Relaxed structures from a DFT study of N on Se's site beside a vacancy of Se across the layer in free-standing monolayer 2H-WSe2

They can include metastable forms and reference structures, such as a clean host or a free molecule. Learned potentials proposed many of the starting structures, and made any amorphous part.

A slab (NSe70W36, charge -2, net moment 1 μB), relaxed in rev-vdW-DF2:
107
Lattice="19.8263 0 0 -9.9132 17.1701 0 0 0 19" pbc="T T F"
Se 3.163 1.933 7.833
Se 6.565 1.908 7.8
Se 9.912 1.907 7.8
Se 13.259 1.904 7.797
Se 16.66 1.916 7.823
Se -1.585 4.691 7.799
Se 1.596 4.702 7.798
Se 4.931 4.756 7.803
Se 8.252 4.763 7.799
Se 11.575 4.762 7.797
Se 14.9 4.752 7.796
Se -3.283 7.606 7.801
Se 0.002 7.607 7.809
Se 3.286 7.608 7.806
Se 6.599 7.629 7.803
Se 9.913 7.632 7.802
Se 13.229 7.628 7.8
Se -4.958 10.496 7.808
Se -1.652 10.489 7.808
Se 1.652 10.487 7.81
Se 4.958 10.495 7.812
Se 8.26 10.503 7.809
Se 11.566 10.503 7.807
Se -6.633 13.388 7.811
Se -3.318 13.365 7.806
Se -0.001 13.357 7.807
Se 3.316 13.363 7.809
Se 6.629 13.384 7.813
Se 9.913 13.376 7.818
Se -5.004 16.241 7.815
Se -1.665 16.221 7.801
Se 1.661 16.22 7.801
Se 4.997 16.235 7.814
Se -8.347 16.303 7.836
Se 8.326 16.293 7.824
W 3.245 0.022 9.5
W 6.589 0.005 9.481
W 9.912 -0.001 9.477
W 13.234 0.003 9.481
W 16.574 0.01 9.5
W -0.023 0.182 9.54
W -1.39 2.764 9.465
W 1.412 2.801 9.49
W 4.908 2.859 9.485
W 8.242 2.853 9.475
W 11.585 2.852 9.472
W 14.92 2.855 9.478
W -3.273 5.689 9.475
W 0.007 5.698 9.495
W 3.278 5.694 9.482
W 6.595 5.716 9.478
W 9.915 5.717 9.474
W 13.235 5.714 9.472
W -4.94 8.575 9.478
W -1.645 8.574 9.485
W 1.645 8.573 9.488
W 4.943 8.575 9.483
W 8.257 8.585 9.481
W 11.571 8.585 9.479
W -0.001 11.447 9.486
W -6.612 11.464 9.485
W -3.305 11.451 9.484
W 3.304 11.45 9.487
W 6.612 11.462 9.488
W 9.913 11.455 9.489
W -8.283 14.343 9.5
W -4.971 14.324 9.486
W -1.658 14.314 9.482
W 1.655 14.313 9.484
W 4.968 14.323 9.489
W 8.278 14.34 9.499
N 0.007 1.896 10.614
Se 9.914 1.911 11.148
Se 11.577 4.762 11.148
Se 14.897 4.755 11.148
Se 3.205 1.926 11.174
Se 6.574 1.911 11.158
Se 13.255 1.911 11.155
Se 16.627 1.926 11.163
Se -1.619 4.678 11.162
Se 1.625 4.693 11.178
Se 4.936 4.758 11.157
Se 8.255 4.762 11.151
Se -3.289 7.599 11.159
Se -0.002 7.611 11.172
Se 3.291 7.605 11.164
Se 6.602 7.624 11.158
Se 9.915 7.626 11.154
Se 13.229 7.621 11.153
Se -4.957 10.49 11.157
Se -1.654 10.489 11.163
Se 1.651 10.489 11.165
Se 4.957 10.491 11.161
Se 8.26 10.495 11.164
Se 11.569 10.494 11.162
Se -6.623 13.377 11.169
Se -3.314 13.363 11.162
Se -0.002 13.36 11.161
Se 3.31 13.363 11.164
Se 6.621 13.375 11.172
Se 9.913 13.367 11.175
Se -4.989 16.239 11.161
Se -1.662 16.225 11.158
Se 1.658 16.225 11.158
Se 4.982 16.237 11.165
Se -8.309 16.276 11.201
Se 8.304 16.269 11.204
